Relaxed crystal structures

Fe3AlO6 (R3), relaxed in r2SCAN+U:
{"group": "R3", "cell": {"a": 4.988, "c": 13.562}, "sites": [["Al", "3a", 0, 0, 0.147], ["Fe", "3a", 0, 0, 0.3555], ["Fe", "3a", 0, 0, 0.6405], ["Fe", "3a", 0, 0, 0.85], ["O", "9b", 0.2952, -0.0042, 0.2429], ["O", "9b", 0.6778, 0.9813, 0.7476]]}

CoFe3O6 (Cm), relaxed in HSE06:
{"group": "Cm", "cell": {"a": 12.421, "b": 3.051, "c": 5.941, "beta": 104.57}, "sites": [["Co", "2a", 0.0915, 0, 0.7939], ["Fe", "2a", 0.899, 0, 0.1988], ["Fe", "2a", 0.3396, 0, 0.6787], ["Fe", "2a", 0.6487, 0, 0.3148], ["O", "2a", 0.1525, 0, 0.1038], ["O", "2a", 0.8307, 0, 0.8854], ["O", "2a", 0.1649, 0, 0.5594], ["O", "2a", 0.8192, 0, 0.4288], ["O", "2a", 0.489, 0, 0.2521], ["O", "2a", 0.4997, 0, 0.7408]]}

CoFeO3 (C2/m), relaxed in r2SCAN+U:
{"group": "C2/m", "cell": {"a": 12.219, "b": 3.045, "c": 6.005, "beta": 105.07}, "sites": [["Co", "4i", 0.1039, 0, 0.8034], ["Fe", "4i", 0.3486, 0, 0.6808], ["O", "4i", 0.164, 0, 0.1133], ["O", "4i", 0.1711, 0, 0.5604], ["O", "4i", 0.4899, 0, 0.2503]]}

NiFe3O6 (Cm), relaxed in r2SCAN+U:
{"group": "Cm", "cell": {"a": 12.531, "b": 3.043, "c": 5.896, "beta": 104.05}, "sites": [["Ni", "2a", 0.0915, 0, 0.7939], ["Fe", "2a", 0.9061, 0, 0.2053], ["Fe", "2a", 0.3415, 0, 0.6833], ["Fe", "2a", 0.6548, 0, 0.3165], ["O", "2a", 0.1604, 0, 0.1034], ["O", "2a", 0.8355, 0, 0.8923], ["O", "2a", 0.1708, 0, 0.5648], ["O", "2a", 0.8239, 0, 0.4333], ["O", "2a", 0.4966, 0, 0.2559], ["O", "2a", 0.501, 0, 0.7422]]}

CoFe3O6 (Cm), relaxed in r2SCAN:
{"group": "Cm", "cell": {"a": 12.413, "b": 3.017, "c": 5.928, "beta": 104.61}, "sites": [["Co", "2a", 0.0915, 0, 0.7939], ["Fe", "2a", 0.8971, 0, 0.1992], ["Fe", "2a", 0.3393, 0, 0.6796], ["Fe", "2a", 0.6473, 0, 0.3145], ["O", "2a", 0.1522, 0, 0.1042], ["O", "2a", 0.8284, 0, 0.8872], ["O", "2a", 0.1634, 0, 0.5583], ["O", "2a", 0.8185, 0, 0.4285], ["O", "2a", 0.4898, 0, 0.252], ["O", "2a", 0.4969, 0, 0.7404]]}

CoFe3O6 (P-1), relaxed in r2SCAN+U:
{"group": "P-1", "cell": {"a": 5.003, "b": 5.043, "c": 9.558, "alpha": 75.58, "beta": 75.72, "gamma": 60.43}, "sites": [["Co", "2i", 0.1711, 0.1831, 0.4709], ["Fe", "2i", 0.0696, 0.0709, 0.7813], ["Fe", "2i", 0.3222, 0.3222, 0.0331], ["Fe", "2i", 0.426, 0.4239, 0.7159], ["O", "2i", 0.0677, 0.3719, 0.8755], ["O", "2i", 0.1155, 0.8103, 0.6245], ["O", "2i", 0.186, 0.5705, 0.375], ["O", "2i", 0.3224, 0.9312, 0.1262], ["O", "2i", 0.3721, 0.6795, 0.8741], ["O", "2i", 0.4184, 0.1229, 0.623]]}
